Relaxed point defects in TiZnN2 (P21)

Each is one defect in a periodic cell, named by the atoms that it adds and removes. Nearby atoms may have rearranged, and its site needn't be the most stable one. Unless it was free, the lattice is the bulk crystal's, which may come from another functional.

One N vacancy (N31Ti16Zn16, charge +3), relaxed in r2SCAN+rVV10:
63
Lattice="-6.429 -5.2094 5.5905 6.429 -5.2094 -5.5905 6.4962 -5.2094 5.7351" pbc="T T T"
N 6.534 -5.889 -4.716
Zn 4.846 -5.181 -3.698
Zn 8.067 -7.837 -1.865
Ti 4.828 -7.832 -1.806
N 4.939 -5.894 -1.779
N 3.271 -8.352 -0.988
N 3.222 -3.148 -0.984
N 9.743 -8.33 -0.915
Zn 3.231 -5.152 -0.892
Ti 6.46 -5.246 -0.885
N 6.403 -8.489 -0.795
Ti -0.007 -7.845 0.916
Zn 3.235 -7.727 0.899
N 0.104 -5.882 0.859
Ti 0.002 -2.624 0.943
N 6.556 -11.079 0.973
N 3.216 -10.952 1.039
Ti 6.469 -7.838 1.033
N 6.558 -5.891 0.96
N 3.212 -5.74 1.016
N 9.692 -10.967 1.084
N 1.561 -8.468 1.817
N 1.533 -3.285 1.815
Ti 1.684 -10.423 1.881
N 8.002 -8.473 1.91
N -1.526 -8.364 1.91
Zn -1.577 -5.208 1.908
Ti 1.687 -5.22 1.877
Zn 4.845 -5.18 1.931
N -1.541 -3.17 1.903
Zn 4.851 -10.412 1.957
Ti 8.13 -10.401 1.961
N 4.901 -8.35 2.043
Zn 1.275 -7.707 3.584
N 1.596 -10.967 3.744
Ti 4.857 -13.02 3.803
N 8.037 -10.967 3.803
Ti -1.677 -7.809 3.768
Ti 4.807 -7.815 3.81
Zn 8.104 -7.775 3.822
N 4.95 -5.965 3.843
N -1.467 -5.873 3.837
N 1.65 -5.805 3.769
Zn 8.092 -13.007 3.885
N 4.943 -11.053 3.891
Ti 0.063 -5.235 4.721
Zn -3.188 -5.145 4.724
N 6.4 -13.729 4.824
Zn 3.212 -10.876 4.838
Ti 6.504 -10.428 4.762
N -0.081 -8.494 4.775
N 6.325 -8.447 4.796
Ti 6.5 -5.265 4.767
Zn 3.276 -5.142 4.788
Zn -3.199 -7.751 6.508
Zn 3.295 -13.017 6.64
Ti 0.023 -7.829 6.617
N 3.263 -10.969 6.755
Zn 3.247 -7.659 7.039
N 1.556 -8.49 7.511
Ti 1.697 -10.427 7.564
N -1.522 -8.364 7.552
N 1.623 -10.957 9.424

One N vacancy (N31Ti16Zn16, charge -1), relaxed in r2SCAN+rVV10:
63
Lattice="-6.429 -5.2094 5.5905 6.429 -5.2094 -5.5905 6.4962 -5.2094 5.7351" pbc="T T T"
N 6.517 -5.893 -4.648
Zn 4.798 -5.217 -3.699
Ti 4.797 -7.828 -1.845
Zn 8.098 -7.778 -1.833
N 4.924 -5.89 -1.772
N 3.256 -8.353 -0.978
N 3.266 -3.153 -0.991
N 9.737 -8.393 -0.921
Zn 3.214 -5.157 -0.866
Ti 6.459 -5.246 -0.867
N 6.377 -8.493 -0.834
Ti 0.008 -7.882 0.936
Zn 3.218 -7.744 0.935
N 0.086 -5.939 0.919
Ti -0.027 -2.65 0.92
N 6.549 -11.093 0.982
N 3.2 -10.961 1.049
Ti 6.454 -7.852 1.022
N 6.544 -5.891 0.992
N 3.194 -5.746 1.041
N 9.659 -11.033 1.107
N 1.531 -3.267 1.849
Ti 1.654 -10.404 1.903
N 1.556 -8.475 1.893
N 8.012 -8.49 1.885
N -1.562 -8.38 1.891
Zn -1.6 -5.219 1.898
Ti 1.64 -5.205 1.89
N -1.583 -3.184 1.884
Zn 4.835 -10.408 1.982
Ti 8.129 -10.432 1.965
N 4.901 -8.36 2.006
Zn 4.824 -5.168 1.969
Ti 4.835 -12.982 3.84
Zn 8.105 -13.012 3.826
N 8.036 -10.97 3.826
N 1.603 -10.94 3.791
Ti -1.612 -7.834 3.752
Ti 4.777 -7.809 3.827
Zn 8.121 -7.801 3.811
N -1.512 -5.898 3.825
N 1.572 -5.806 3.758
N 4.908 -11.024 3.928
Zn 1.853 -7.865 3.867
N 4.924 -5.922 3.87
Ti 0.033 -5.252 4.705
Zn -3.204 -5.151 4.737
N 6.397 -13.734 4.792
Ti 6.496 -10.412 4.799
Zn 3.235 -10.239 4.825
N -0.025 -8.5 4.763
N 6.363 -8.456 4.755
Ti 6.492 -5.283 4.796
Zn 3.23 -5.188 4.794
Zn -3.207 -7.756 6.515
Zn 3.274 -7.838 6.484
Zn 3.285 -12.963 6.565
Ti 0.031 -7.843 6.609
N 3.235 -10.95 6.699
N 1.585 -8.488 7.479
Ti 1.692 -10.422 7.57
N -1.522 -8.342 7.57
N 1.628 -10.972 9.425

One Zn vacancy (N32Ti16Zn15, charge -2), loosely relaxed in r2SCAN+rVV10:
63
Lattice="-6.429 -5.2094 5.5905 6.429 -5.2094 -5.5905 6.4962 -5.2094 5.7351" pbc="T T T"
N 6.479 -5.892 -4.684
Zn 4.804 -5.189 -3.688
Ti 4.802 -7.823 -1.836
Zn 8.08 -7.807 -1.82
N 4.926 -5.888 -1.767
N 3.258 -8.359 -0.998
N 3.266 -3.159 -0.969
N 9.718 -8.377 -0.898
Ti 6.475 -5.252 -0.878
Zn 3.214 -5.162 -0.864
N 6.359 -8.502 -0.824
N 6.658 -11.149 0.885
Ti -0.016 -7.824 0.938
Zn 3.254 -7.797 0.93
N 0.097 -5.87 0.909
N 3.067 -10.976 0.976
Ti 6.434 -7.872 1.04
N 6.549 -5.89 0.961
N 3.204 -5.759 1.036
Ti 0.002 -2.63 0.959
N 9.671 -10.968 1.131
N 1.515 -8.447 1.818
N 1.539 -3.279 1.845
Ti 1.673 -10.411 1.893
N 7.993 -8.503 1.924
N -1.567 -8.362 1.9
Zn -1.626 -5.203 1.896
Ti 1.673 -5.214 1.898
N -1.56 -3.167 1.896
Ti 8.105 -10.443 1.962
N 4.902 -8.243 1.982
Zn 4.843 -5.207 1.978
Zn 1.646 -7.792 3.75
N 1.6 -5.756 3.749
Ti 4.832 -13.021 3.84
Zn 8.104 -13.015 3.827
N 1.589 -10.992 3.779
N 8.052 -10.992 3.825
Ti -1.629 -7.83 3.76
Ti 4.834 -7.838 3.816
Zn 8.123 -7.807 3.836
N -1.505 -5.901 3.814
N 4.964 -5.882 3.91
N 4.969 -11.152 4.058
N 3.276 -8.362 4.677
Ti 0.036 -5.253 4.72
Zn -3.187 -5.151 4.734
N 6.417 -13.729 4.845
Zn 3.274 -10.367 4.777
Ti 6.491 -10.449 4.78
N -0.055 -8.504 4.761
Ti 6.505 -5.261 4.791
Zn 3.259 -5.167 4.814
N 6.414 -8.479 4.852
Zn -3.159 -7.712 6.541
Zn 3.248 -12.971 6.59
Ti 0.024 -7.834 6.609
Zn 3.262 -7.761 6.581
N 3.225 -10.965 6.714
N 1.567 -8.492 7.499
Ti 1.684 -10.426 7.557
N -1.521 -8.365 7.567
N 1.619 -10.984 9.404

One Zn vacancy (N32Ti16Zn15, charge -1, atomic moments summing to 0.7 μB), loosely relaxed in r2SCAN+rVV10:
63
Lattice="-6.429 -5.2094 5.5905 6.429 -5.2094 -5.5905 6.4962 -5.2094 5.7351" pbc="T T T"
N 6.518 -5.875 -4.657
Zn 4.796 -5.178 -3.676
Ti 4.799 -7.819 -1.829
Zn 8.077 -7.801 -1.814
N 4.925 -5.883 -1.764
N 3.253 -8.361 -0.988
N 3.265 -3.159 -0.979
N 9.715 -8.367 -0.899
Zn 3.205 -5.165 -0.868
Ti 6.461 -5.248 -0.866
N 6.362 -8.493 -0.825
N 6.656 -11.142 0.876
N 3.062 -11.039 0.906
Ti -0.013 -7.819 0.937
Zn 3.249 -7.791 0.932
N 0.106 -5.871 0.908
Ti 6.423 -7.876 1.045
N 6.549 -5.893 0.962
N 3.198 -5.76 1.039
Ti -0.004 -2.635 0.959
N 9.68 -10.962 1.13
N 1.521 -8.477 1.844
N 1.548 -3.249 1.842
Ti 1.613 -10.389 1.937
N 7.988 -8.501 1.918
N -1.557 -8.356 1.892
Zn -1.62 -5.202 1.887
Ti 1.675 -5.195 1.897
N -1.555 -3.164 1.904
Ti 8.108 -10.442 1.961
N 4.883 -8.271 1.979
Zn 4.843 -5.218 1.982
N 1.606 -5.749 3.74
Ti 4.833 -13.02 3.844
Zn 8.104 -13.011 3.827
N 1.591 -10.97 3.765
N 8.049 -10.992 3.822
Ti -1.626 -7.828 3.756
Zn 1.649 -7.779 3.773
Ti 4.829 -7.845 3.817
Zn 8.116 -7.818 3.828
N -1.498 -5.901 3.806
N 4.968 -5.886 3.911
N 4.962 -11.15 4.048
N 3.278 -8.358 4.687
Ti 0.044 -5.246 4.709
Zn -3.184 -5.145 4.663
Ti 6.489 -10.45 4.774
Zn 3.284 -10.357 4.794
N -0.056 -8.505 4.762
Ti 6.498 -5.258 4.789
Zn 3.263 -5.158 4.813
N 6.417 -13.734 4.852
N 6.412 -8.476 4.857
Zn -3.128 -7.786 6.538
Zn 3.245 -12.969 6.591
Ti 0.032 -7.829 6.61
Zn 3.262 -7.755 6.589
N 3.223 -10.963 6.72
N 1.568 -8.497 7.502
Ti 1.684 -10.43 7.562
N -1.514 -8.375 7.569
N 1.621 -10.988 9.42

One Ti vacancy (N32Ti15Zn16, charge -4), loosely relaxed in r2SCAN+rVV10:
63
Lattice="-6.429 -5.2094 5.5905 6.429 -5.2094 -5.5905 6.4962 -5.2094 5.7351" pbc="T T T"
N 6.499 -5.909 -4.728
Zn 4.825 -5.227 -3.621
N 4.784 -6.015 -1.852
Ti 4.817 -7.803 -1.826
Zn 8.013 -7.733 -1.776
N 3.237 -8.376 -0.962
N 3.267 -3.153 -0.954
N 9.713 -8.371 -0.904
Zn 3.344 -5.162 -0.866
N 6.405 -8.599 -0.808
Zn 3.237 -7.761 0.918
N 0.086 -5.907 0.887
Ti -0.004 -2.641 0.948
N 3.24 -10.978 1
Ti 0.008 -7.863 0.956
Ti 6.476 -7.835 1.006
N 6.558 -11.05 1.056
N 9.663 -10.953 1.097
N 6.569 -5.982 1.138
N 3.209 -5.752 1.057
N 1.538 -8.459 1.848
N 1.524 -3.311 1.839
Ti 1.674 -10.451 1.923
N 8.032 -8.492 1.935
N -1.539 -8.383 1.897
Zn -1.649 -5.177 1.853
Ti 1.664 -5.231 1.9
Zn 4.907 -5.208 1.893
N -1.551 -3.173 1.851
Zn 4.811 -10.396 1.996
Ti 8.146 -10.405 1.995
N 4.895 -8.368 1.986
N 1.763 -11.018 3.611
N -1.545 -5.839 3.746
N 1.609 -5.756 3.748
Ti 4.819 -13.038 3.84
Zn 8.143 -12.997 3.822
Zn 1.631 -7.864 3.782
Ti -1.622 -7.78 3.767
Ti 4.835 -7.813 3.825
Zn 8.14 -7.792 3.837
N 4.979 -11.105 3.911
N 8.047 -10.965 3.854
N 4.944 -5.882 3.893
N 3.307 -8.361 4.686
Ti 0.025 -5.372 4.72
Zn -3.219 -5.139 4.723
N 6.406 -13.712 4.837
Ti 6.503 -10.454 4.785
Zn 3.168 -10.381 4.781
N 6.412 -8.494 4.83
N -0.067 -8.065 4.798
Ti 6.491 -5.254 4.777
Zn 3.25 -5.152 4.792
Zn -3.204 -7.758 6.541
Zn 3.284 -12.976 6.593
Ti 0.01 -7.806 6.632
Zn 3.274 -7.746 6.595
N 3.224 -10.986 6.68
Ti 1.658 -10.43 7.528
N 1.575 -8.47 7.493
N -1.555 -8.383 7.59
N 1.612 -10.972 9.422

One Ti vacancy (N32Ti15Zn16, charge -3, atomic moments summing to 0.7 μB), relaxed in r2SCAN+rVV10:
63
Lattice="-6.429 -5.2094 5.5905 6.429 -5.2094 -5.5905 6.4962 -5.2094 5.7351" pbc="T T T"
N 6.501 -5.892 -4.728
Zn 4.805 -5.221 -3.635
Ti 4.83 -7.797 -1.824
Zn 7.998 -7.828 -1.767
N 4.849 -5.988 -1.847
N 3.247 -8.364 -0.956
N 3.267 -3.153 -0.955
N 9.711 -8.371 -0.908
Zn 3.36 -5.165 -0.877
N 6.391 -8.605 -0.802
Ti -0.003 -7.856 0.948
Zn 3.239 -7.744 0.922
N 0.082 -5.902 0.886
Ti -0.012 -2.639 0.944
N 3.196 -10.966 1.04
Ti 6.471 -7.827 1.01
N 6.539 -11.06 1.054
N 9.654 -10.955 1.095
N 6.576 -5.972 1.131
N 3.208 -5.742 1.051
N 1.536 -8.483 1.846
N 1.517 -3.297 1.839
Ti 1.645 -10.428 1.878
N 8.023 -8.493 1.932
N -1.543 -8.379 1.886
Zn -1.643 -5.173 1.87
Ti 1.662 -5.222 1.892
Zn 4.909 -5.205 1.89
N -1.552 -3.165 1.859
Zn 4.825 -10.378 1.991
Ti 8.131 -10.407 1.99
N 4.887 -8.362 1.985
N 1.817 -11.095 3.644
N 1.609 -5.751 3.737
Ti 4.82 -13.037 3.831
Zn 8.145 -12.998 3.822
N 8.048 -10.966 3.847
Ti -1.62 -7.79 3.763
Zn 1.644 -7.832 3.777
Ti 4.836 -7.815 3.825
Zn 8.139 -7.796 3.835
N -1.552 -5.849 3.763
N 4.96 -11.099 3.905
N 4.947 -5.885 3.891
N 3.302 -8.367 4.683
Ti 0.023 -5.382 4.723
Zn -3.211 -5.133 4.714
N 6.403 -13.701 4.833
Ti 6.502 -10.454 4.783
Zn 3.214 -10.368 4.826
N 6.412 -8.497 4.833
N -0.053 -8.073 4.783
Zn 3.256 -5.157 4.789
Ti 6.489 -5.243 4.768
Zn -3.215 -7.775 6.534
Zn 3.274 -12.977 6.594
Ti 0.011 -7.816 6.624
Zn 3.267 -7.748 6.595
N 3.231 -10.987 6.701
Ti 1.662 -10.43 7.542
N 1.575 -8.473 7.495
N -1.565 -8.372 7.579
N 1.617 -10.973 9.439

One interstitial N atom (N33Ti16Zn16, charge +1), loosely relaxed in r2SCAN+rVV10:
65
Lattice="-6.429 -5.2094 5.5905 6.429 -5.2094 -5.5905 6.4962 -5.2094 5.7351" pbc="T T T"
N 6.43 -5.852 -4.679
Zn 4.786 -5.164 -3.688
Ti 4.798 -7.811 -1.816
Zn 8.086 -7.777 -1.824
N 4.92 -5.884 -1.77
N 3.262 -3.193 -1.066
N 3.256 -8.375 -0.94
N 9.73 -8.325 -0.909
Zn 3.221 -5.202 -0.893
Ti 6.429 -5.219 -0.855
N 6.377 -8.477 -0.82
Ti -0.025 -7.804 0.939
N 0.099 -5.855 0.914
Zn 3.257 -2.9 0.857
N 6.611 -11.081 0.96
Ti 6.482 -7.81 1.018
Zn 3.246 -7.732 0.953
N 6.535 -5.858 0.974
Ti -0.015 -2.587 0.973
N 9.672 -10.959 1.111
N 3.208 -5.712 1.055
N 3.441 -10.613 1.641
N 1.547 -3.249 1.846
N 8.01 -8.464 1.897
N 1.505 -8.419 1.857
N -1.564 -8.342 1.887
Zn -1.602 -5.17 1.867
Ti 1.664 -5.196 1.921
N -1.557 -3.145 1.924
Ti 8.171 -10.4 1.982
Ti 1.537 -10.323 1.998
N 4.936 -8.291 1.998
Zn 4.859 -5.186 2.002
Zn 5.262 -10.272 2.174
Ti -1.612 -7.822 3.741
Ti 4.844 -13.007 3.845
N 1.544 -10.963 3.8
N 8.053 -10.974 3.833
Zn 1.659 -7.762 3.794
Zn 8.101 -7.784 3.819
N -1.478 -5.884 3.809
N 1.6 -5.735 3.774
Zn 8.108 -12.997 3.858
Ti 4.842 -7.777 3.868
N 4.948 -5.843 3.909
N 4.995 -11.072 3.993
Zn -3.193 -5.119 4.417
N 3.298 -8.338 4.692
Ti 0.049 -5.218 4.712
N 6.408 -13.697 4.849
Ti 6.542 -10.406 4.822
Zn 3.255 -10.335 4.816
N -0.055 -8.473 4.782
Ti 6.484 -5.23 4.805
Zn 3.26 -5.12 4.817
N 6.42 -8.449 4.871
N -3.583 -5.985 6.312
Zn 3.271 -12.935 6.584
Ti 0.038 -7.826 6.619
Zn 3.272 -7.749 6.602
N 3.233 -10.937 6.72
Ti 1.683 -10.402 7.547
N 1.566 -8.467 7.517
N -1.534 -8.323 7.563
N 1.594 -10.97 9.396

One interstitial N atom (N33Ti16Zn16, charge +3), loosely relaxed in r2SCAN+rVV10:
65
Lattice="-6.429 -5.2094 5.5905 6.429 -5.2094 -5.5905 6.4962 -5.2094 5.7351" pbc="T T T"
N 6.511 -5.92 -4.711
Zn 4.845 -5.176 -3.782
Ti 4.804 -7.82 -1.839
Zn 8.089 -7.782 -1.76
N 4.969 -5.871 -1.839
Zn 3.256 -4.974 -1.43
N 3.244 -8.41 -1.019
N 3.261 -3.102 -0.975
N 9.732 -8.36 -0.888
N 6.362 -8.478 -0.804
N 3.996 -6.487 0.51
N 6.538 -11.107 0.934
Zn 3.275 -8.625 0.93
N 0.148 -5.855 0.926
Ti -0.027 -2.645 0.945
Ti 0.012 -7.845 0.969
Ti 6.47 -7.843 1.042
N 6.606 -5.872 0.961
N 3.253 -5.781 1.002
N 9.667 -10.956 1.112
N 3.207 -10.902 1.051
Ti 1.617 -10.486 1.936
Ti 8.109 -10.438 1.923
N 1.521 -8.54 1.87
N 8.005 -8.496 1.902
N -1.538 -8.354 1.91
Zn -1.613 -5.17 1.895
N 1.534 -3.26 1.88
N -1.561 -3.149 1.906
Zn 4.909 -10.515 2.033
N 4.933 -8.433 2.009
Ti 1.547 -5.119 1.99
Zn 5.271 -5.037 2.189
N 1.594 -5.744 3.736
Zn 8.099 -13.022 3.827
N 1.612 -10.978 3.789
N 8.054 -10.987 3.799
Ti -1.594 -7.79 3.752
Zn 1.666 -7.802 3.759
Ti 4.841 -7.841 3.846
Zn 8.084 -7.787 3.818
N -1.476 -5.864 3.807
Ti 4.836 -13.036 3.863
N 4.976 -11.105 3.941
N 4.96 -5.888 3.907
Zn -3.216 -5.276 4.635
Ti 0.061 -10.431 4.701
N 3.296 -8.347 4.684
Ti 0.029 -5.214 4.721
Ti 6.521 -10.446 4.783
Zn 3.278 -10.347 4.813
N -0.037 -8.481 4.756
Ti 6.517 -5.236 4.797
Zn 3.281 -5.138 4.812
N 6.419 -13.7 4.87
N 6.419 -8.505 4.854
Zn -3.184 -7.738 6.518
Zn 3.282 -12.962 6.6
Ti 0.04 -7.846 6.597
Zn 3.266 -7.745 6.585
N 3.283 -10.964 6.706
Ti 1.759 -10.409 7.546
N 1.568 -8.473 7.49
N -1.548 -8.356 7.556
N 1.605 -10.978 9.399

One interstitial N atom (N33Ti16Zn16, charge -3), loosely relaxed in r2SCAN+rVV10:
65
Lattice="-6.429 -5.2094 5.5905 6.429 -5.2094 -5.5905 6.4962 -5.2094 5.7351" pbc="T T T"
N 6.495 -5.956 -4.667
Zn 4.827 -5.222 -3.652
Ti 4.777 -7.863 -1.813
Zn 8.079 -7.815 -1.819
N 4.944 -5.936 -1.747
N 3.295 -3.148 -0.993
N 6.363 -8.561 -0.856
N 3.208 -8.301 -0.949
N 9.749 -8.271 -0.889
Ti 6.443 -5.219 -0.859
Zn 3.215 -5.144 -0.863
N 0.365 -5.776 0.432
N 6.566 -11.097 0.896
Ti -0.009 -2.704 0.93
Ti 6.456 -7.869 0.969
Zn 3.201 -7.714 0.96
N 6.547 -5.903 0.966
N 9.736 -10.996 1.097
N 3.198 -5.733 1.055
N 3.129 -11.001 1.177
Ti -0.016 -7.618 1.189
Ti 8.164 -10.408 1.845
Zn 4.848 -10.412 1.897
N -1.613 -8.453 1.906
N 1.558 -8.524 1.859
N 7.996 -8.454 1.878
N 4.913 -8.367 1.947
Ti 1.595 -5.265 1.938
N 1.509 -3.29 1.867
N -1.571 -3.201 1.915
Ti 1.59 -10.427 1.968
Zn 4.819 -5.158 1.967
Zn -1.679 -5.215 2.098
N -0.099 -6.384 2.678
N 8.156 -10.945 3.652
Ti -1.587 -7.689 3.706
N 4.953 -11.075 3.81
N 1.576 -10.977 3.837
Ti 4.842 -7.751 3.795
Zn 1.706 -7.734 3.772
Zn 8.183 -7.744 3.812
Ti 4.881 -12.992 3.852
Zn 8.054 -12.959 3.864
N 4.999 -5.824 3.876
N 1.838 -5.696 3.859
N -1.827 -5.808 4.17
Ti 6.561 -10.335 4.543
Ti 0.018 -5.36 4.53
N 3.351 -8.375 4.683
Zn 3.305 -10.377 4.806
N -0.05 -8.477 4.783
N 6.425 -8.372 4.758
Zn 3.373 -5.056 4.842
N 6.405 -13.668 4.889
Zn -3.416 -5.06 4.925
Zn -3.204 -7.786 6.5
Zn 3.301 -12.953 6.614
Ti 0.028 -7.822 6.601
Zn 3.28 -7.778 6.584
N 3.254 -10.944 6.747
N 1.57 -8.491 7.491
Ti 1.683 -10.417 7.572
N -1.515 -8.345 7.566
N 1.576 -10.921 9.431
Ti 0.055 -10.389 10.437

One interstitial N atom (N33Ti16Zn16, charge +2, atomic moments summing to 0.8 μB), loosely relaxed in r2SCAN+rVV10:
65
Lattice="-6.429 -5.2094 5.5905 6.429 -5.2094 -5.5905 6.4962 -5.2094 5.7351" pbc="T T T"
N 6.49 -5.838 -4.662
Zn 4.793 -5.15 -3.683
Ti 4.801 -7.791 -1.813
Zn 8.076 -7.78 -1.811
N 4.924 -5.865 -1.772
N 3.252 -3.191 -1.055
N 3.247 -8.339 -0.94
N 9.722 -8.32 -0.905
Zn 3.209 -5.215 -0.907
Ti 6.426 -5.209 -0.855
N 6.373 -8.469 -0.816
Ti -0.02 -7.812 0.948
N 0.099 -5.868 0.922
Zn 3.261 -3.061 0.876
N 6.595 -11.068 0.967
Ti 6.473 -7.806 1.02
Zn 3.248 -7.72 0.959
N 6.526 -5.855 0.963
Ti -0.016 -2.596 0.978
N 9.687 -10.952 1.12
N 3.199 -5.695 1.061
N 3.478 -10.705 1.534
N 1.518 -8.465 1.882
N 8 -8.459 1.899
N -1.558 -8.334 1.892
Zn -1.597 -5.169 1.859
Ti 1.651 -5.201 1.94
N 1.534 -3.251 1.859
N -1.555 -3.138 1.932
Ti 8.174 -10.395 1.975
Ti 1.519 -10.337 2.01
N 4.917 -8.299 2.001
Zn 4.866 -5.197 2.011
Zn 5.283 -10.244 2.202
Ti -1.621 -7.812 3.749
N 8.04 -10.963 3.826
N 1.558 -10.944 3.78
Zn 1.654 -7.757 3.819
Zn 8.094 -7.781 3.824
N -1.485 -5.875 3.809
N 1.595 -5.737 3.786
Ti 4.838 -13.007 3.855
Zn 8.091 -12.981 3.851
Ti 4.836 -7.778 3.879
N 4.949 -5.844 3.922
N 4.983 -11.066 3.98
Zn -3.195 -5.049 4.301
N 3.296 -8.334 4.705
Ti 0.044 -5.212 4.716
Ti 6.533 -10.415 4.828
Zn 3.263 -10.325 4.826
N -0.065 -8.468 4.788
Ti 6.486 -5.223 4.796
Zn 3.258 -5.115 4.823
N 6.407 -13.696 4.861
N 6.417 -8.454 4.881
N -3.465 -6.039 6.209
Zn 3.266 -12.933 6.588
Ti 0.031 -7.816 6.628
Zn 3.268 -7.744 6.614
N 3.231 -10.933 6.722
Ti 1.673 -10.398 7.533
N 1.56 -8.462 7.515
N -1.532 -8.332 7.578
N 1.586 -10.963 9.385

One interstitial N atom (N33Ti16Zn16, charge -2, atomic moments summing to 0.8 μB), loosely relaxed in r2SCAN+rVV10:
65
Lattice="-6.429 -5.2094 5.5905 6.429 -5.2094 -5.5905 6.4962 -5.2094 5.7351" pbc="T T T"
N 6.487 -5.947 -4.694
Zn 4.841 -5.198 -3.636
Ti 4.78 -7.857 -1.83
Zn 8.094 -7.821 -1.805
N 4.922 -5.927 -1.745
N 3.224 -8.314 -0.966
N 3.312 -3.14 -1.011
N 6.367 -8.544 -0.853
N 9.761 -8.264 -0.862
Ti 6.447 -5.257 -0.86
Zn 3.212 -5.138 -0.864
N 0.031 -5.699 0.671
N 6.552 -11.104 0.864
Zn 3.207 -7.738 0.938
Ti -0.022 -2.689 0.919
Ti 6.458 -7.875 0.981
N 6.524 -5.915 0.979
N 3.181 -11.013 1.071
N 3.127 -5.75 1.051
N 9.714 -10.962 1.162
Ti 0.042 -7.685 1.162
N 1.595 -8.615 1.796
Ti 1.636 -10.503 1.919
Zn 4.843 -10.398 1.887
Ti 8.126 -10.426 1.904
N 7.996 -8.482 1.893
N -1.57 -8.398 1.896
N 4.904 -8.356 1.948
Zn -1.645 -5.181 1.903
N 1.506 -3.255 1.86
N -1.588 -3.148 1.889
Ti 1.577 -5.223 1.962
Zn 4.78 -5.182 1.963
N 0.236 -6.581 2.896
N 8.08 -10.949 3.749
Ti -1.561 -7.701 3.715
N 1.58 -10.99 3.802
N 4.932 -11.046 3.808
Zn 1.69 -7.756 3.756
Ti 4.835 -7.752 3.794
Zn 8.172 -7.759 3.819
Ti 4.872 -12.976 3.859
Zn 8.07 -12.973 3.862
N -1.75 -5.773 3.895
N 5.015 -5.826 3.885
N 1.903 -5.551 3.89
Ti 0.058 -5.329 4.54
Ti 6.494 -10.362 4.636
N 3.309 -8.334 4.672
Zn 3.259 -10.35 4.782
N -0.076 -8.541 4.833
N 6.408 -8.409 4.754
Zn -3.326 -5.093 4.811
N 6.408 -13.627 4.912
Zn 3.451 -5.036 4.917
Zn -3.193 -7.798 6.494
Zn 3.282 -12.931 6.635
Ti 0.008 -7.846 6.618
Zn 3.252 -7.747 6.585
N 3.201 -10.931 6.705
N 1.558 -8.475 7.506
Ti 1.662 -10.408 7.569
N -1.534 -8.367 7.592
N 1.579 -10.936 9.423
Ti 0.076 -10.37 10.427

One interstitial Zn atom (N32Ti16Zn17, charge +2), relaxed in r2SCAN+rVV10:
65
Lattice="-6.429 -5.2094 5.5905 6.429 -5.2094 -5.5905 6.4962 -5.2094 5.7351" pbc="T T T"
N 6.445 -5.877 -4.702
Zn 4.773 -5.192 -3.689
Ti 4.775 -7.83 -1.808
Zn 8.052 -7.774 -1.753
N 4.918 -5.902 -1.771
Zn 3.428 -4.837 -0.973
N 3.241 -2.928 -0.968
N 3.172 -8.371 -0.949
N 9.69 -8.373 -0.875
Ti 6.449 -5.23 -0.863
N 6.342 -8.48 -0.793
Zn 2.358 -6.797 -0.072
N 0.16 -5.911 0.913
N 6.581 -11.113 0.982
Ti -0.066 -7.886 0.992
N 6.524 -5.903 0.964
N 3.178 -5.465 1.011
Ti -0.07 -2.606 0.966
N 9.639 -10.975 1.137
N 3.208 -10.855 1.089
Zn 3.348 -8.704 1.061
Ti 6.47 -7.86 1.052
Ti 1.577 -10.506 1.948
N 1.482 -8.553 1.862
N 8.001 -8.515 1.939
N -1.603 -8.367 1.938
Zn -1.622 -5.175 1.886
N -1.602 -3.152 1.939
N 1.481 -3.135 1.882
Ti 8.138 -10.453 2.03
N 4.98 -8.45 2.046
Zn 4.853 -5.207 1.982
Ti 1.643 -5.067 1.957
Zn 4.95 -10.559 2.062
Zn 7.984 -13.2 3.686
N 1.575 -10.962 3.809
Zn 1.643 -7.77 3.75
Zn 8.043 -7.784 3.832
Ti -1.616 -7.716 3.755
N -1.477 -5.793 3.82
N 1.595 -5.737 3.76
Ti 4.794 -13.055 3.865
N 8.099 -11.026 3.929
Ti 4.816 -7.823 3.857
N 4.932 -5.881 3.89
N 4.955 -11.123 3.971
N 3.269 -8.361 4.673
Zn -3.242 -5.301 4.661
Ti 0.066 -5.218 4.74
Zn 3.252 -10.353 4.823
Ti 6.488 -10.449 4.814
N -0.085 -8.474 4.752
Zn 3.25 -5.161 4.825
Ti 6.457 -5.247 4.779
N 6.374 -13.713 4.873
N 6.391 -8.502 4.873
Zn 3.239 -12.974 6.61
Ti 0.004 -7.853 6.595
Zn 3.256 -7.763 6.571
Zn -3.205 -7.724 6.578
N 3.249 -10.978 6.718
N 1.562 -8.53 7.414
Ti 1.689 -10.462 7.533
N -1.538 -8.342 7.58
N 1.579 -10.955 9.403
